Relaxed surfaces of Ba2ZrS4 (I4/mmm)

Miller indices refer to the conventional cell with roughly a = 4.9 Å, c = 15.8 Å. A slab's termination, or an adsorbate's site, needn't be the most stable one. Unless it was free, the lattice is the bulk crystal's, which may come from another functional.

A (001) slab (4 Ba, 8 S and 2 Zr atoms), relaxed in r2SCAN+rVV10:
14
Lattice="4.9458 0 0 0 4.9458 0 0 0 28.7981" pbc="T T F"
S 0 0 7.849
Ba 2.473 2.473 8.287
Zr 0 0 10.385
S 2.473 0 10.446
S 0 2.473 10.446
Ba 2.473 2.473 12.729
S 0 0 13.016
S 2.473 2.473 15.782
Ba 0 0 16.069
S 2.473 0 18.352
S 0 2.473 18.352
Zr 2.473 2.473 18.413
Ba 0 0 20.511
S 2.473 2.473 20.949

A (110) slab (8 Ba, 16 S and 4 Zr atoms), relaxed in r2SCAN+rVV10:
28
Lattice="6.9944 0 0 -3.4972 7.8467 0 0 0 29.7888" pbc="T T F"
S 2.211 0 8.13
Zr 0.312 0 9.556
S -0.211 2.464 9.683
S 3.286 5.383 9.683
Ba 3.434 2.318 9.878
Ba -0.064 5.528 9.878
S 5.118 0 11.192
S 1.608 0 11.572
Zr 3.614 0 13.1
Ba -0.032 2.208 13.167
S 3.445 2.582 13.157
S -0.052 5.265 13.157
Ba 3.465 5.638 13.167
S 5.339 0 14.825
S 1.842 0 14.964
Ba 3.465 2.208 16.622
S -0.052 2.582 16.632
S 3.445 5.265 16.632
Ba -0.032 5.638 16.622
Zr 0.116 0 16.689
S 5.105 0 18.217
S 1.621 0 18.597
Ba -0.064 2.318 19.911
Ba 3.434 5.528 19.911
S 3.286 2.464 20.106
S -0.211 5.383 20.106
Zr 3.81 0 20.233
S 5.708 0 21.659

A (100) slab (10 Ba, 20 S and 5 Zr atoms), relaxed in r2SCAN+rVV10:
35
Lattice="4.9458 0 0 0 15.6935 0 0 0 25.6916" pbc="T T F"
S 2.473 0 7.554
S 2.473 7.847 7.746
Zr 0 0 7.96
S 0 2.543 8.184
S 0 13.151 8.184
Ba 0 5.546 8.267
Ba 0 10.147 8.267
Ba 2.473 2.182 10.315
Zr 2.473 7.847 10.263
Ba 2.473 13.512 10.315
S 0 0 10.369
S 2.473 5.275 10.357
S 0 7.847 10.434
S 2.473 10.418 10.357
Zr 0 0 12.846
S 2.473 0 12.846
S 0 2.582 12.846
Ba 0 5.628 12.846
S 2.473 7.847 12.846
Ba 0 10.066 12.846
S 0 13.111 12.846
S 0 0 15.323
S 2.473 5.275 15.335
S 0 7.847 15.257
S 2.473 10.418 15.335
Ba 2.473 2.182 15.377
Zr 2.473 7.847 15.429
Ba 2.473 13.512 15.377
Ba 0 5.546 17.425
Ba 0 10.147 17.425
S 0 2.543 17.507
S 0 13.151 17.507
Zr 0 0 17.731
S 2.473 7.847 17.945
S 2.473 0 18.138

A (210) slab (20 Ba, 40 S and 10 Zr atoms), relaxed in r2SCAN+rVV10:
70
Lattice="11.0591 0 0 0 15.6935 0 0 0 25.7532" pbc="T T F"
S 0.67 2.24 7.466
S 0.67 13.453 7.466
S 5.697 7.847 7.833
S 5.073 0 8.001
Zr 11.033 0 8.054
Ba 0.156 5.307 8.301
Ba 0.156 10.387 8.301
S 9.097 7.847 8.648
Zr 3.632 7.847 8.919
S 8.846 0 8.984
S 3.192 5.326 8.992
S 3.192 10.367 8.992
Ba 3.37 2.256 9.307
Ba 3.37 13.437 9.307
Zr 6.484 0 9.909
S 1.18 7.847 9.854
Ba 6.649 5.641 10.1
Ba 6.649 10.053 10.1
S 1.067 0 10.172
S 6.561 2.549 10.366
S 6.561 13.144 10.366
Zr 9.997 7.847 10.932
S 9.932 5.196 11.085
S 4.473 7.847 11.15
S 9.932 10.497 11.085
S 4.393 0 11.376
Ba 9.723 2.123 11.445
Ba 9.723 13.571 11.445
S 7.802 7.847 12.172
Ba 2.215 5.673 12.293
Ba 2.215 10.021 12.293
Zr 2.176 0 12.398
S 2.125 2.569 12.409
S 2.125 13.124 12.409
S 7.655 0 12.512
S 0.086 7.847 13.241
S 5.616 5.278 13.344
S 5.616 10.416 13.344
Zr 5.566 7.847 13.355
Ba 5.526 2.174 13.46
Ba 5.526 13.519 13.46
S 10.999 0 13.581
Ba 9.078 5.724 14.308
Ba 9.078 9.97 14.308
S 3.349 7.847 14.377
S 3.268 0 14.603
S 8.868 2.651 14.668
S 8.868 13.043 14.668
Zr 8.803 0 14.821
S 1.181 5.298 15.387
S 1.181 10.396 15.387
S 6.674 7.847 15.581
Ba 1.092 2.206 15.653
Ba 1.092 13.488 15.653
Zr 1.257 7.847 15.844
S 6.561 0 15.899
Ba 4.371 5.591 16.447
Ba 4.371 10.103 16.447
Zr 4.11 0 16.834
S 4.549 2.52 16.761
S 9.954 7.847 16.769
S 4.549 13.173 16.761
S 9.704 0 17.105
Ba 7.585 2.54 17.452
Ba 7.585 13.154 17.452
Zr 7.767 7.847 17.699
S 2.668 7.847 17.752
S 2.045 0 17.92
S 7.071 5.607 18.287
S 7.071 10.087 18.287

A (001) slab (6 Ba, 12 S and 3 Zr atoms), relaxed in r2SCAN+rVV10 with the first 7 atoms held:
21
Lattice="4.9458 0 0 0 4.9458 0 0 0 36.6449" pbc="T T F"
S 2.473 2.473 15.747
Ba 0 0 16.105
S 2.473 0 18.322
S 0 2.473 18.322
Zr 2.473 2.473 18.322
Ba 0 0 20.54
S 2.473 2.473 20.898
S 0 0 7.848
Ba 2.473 2.473 8.279
Zr 0 0 10.389
S 2.473 0 10.439
S 0 2.473 10.439
Ba 2.473 2.473 12.707
S 0 0 13.02
S 0 0 23.625
Ba 2.473 2.473 23.938
S 2.473 0 26.206
S 0 2.473 26.206
Zr 0 0 26.256
Ba 2.473 2.473 28.366
S 0 0 28.796
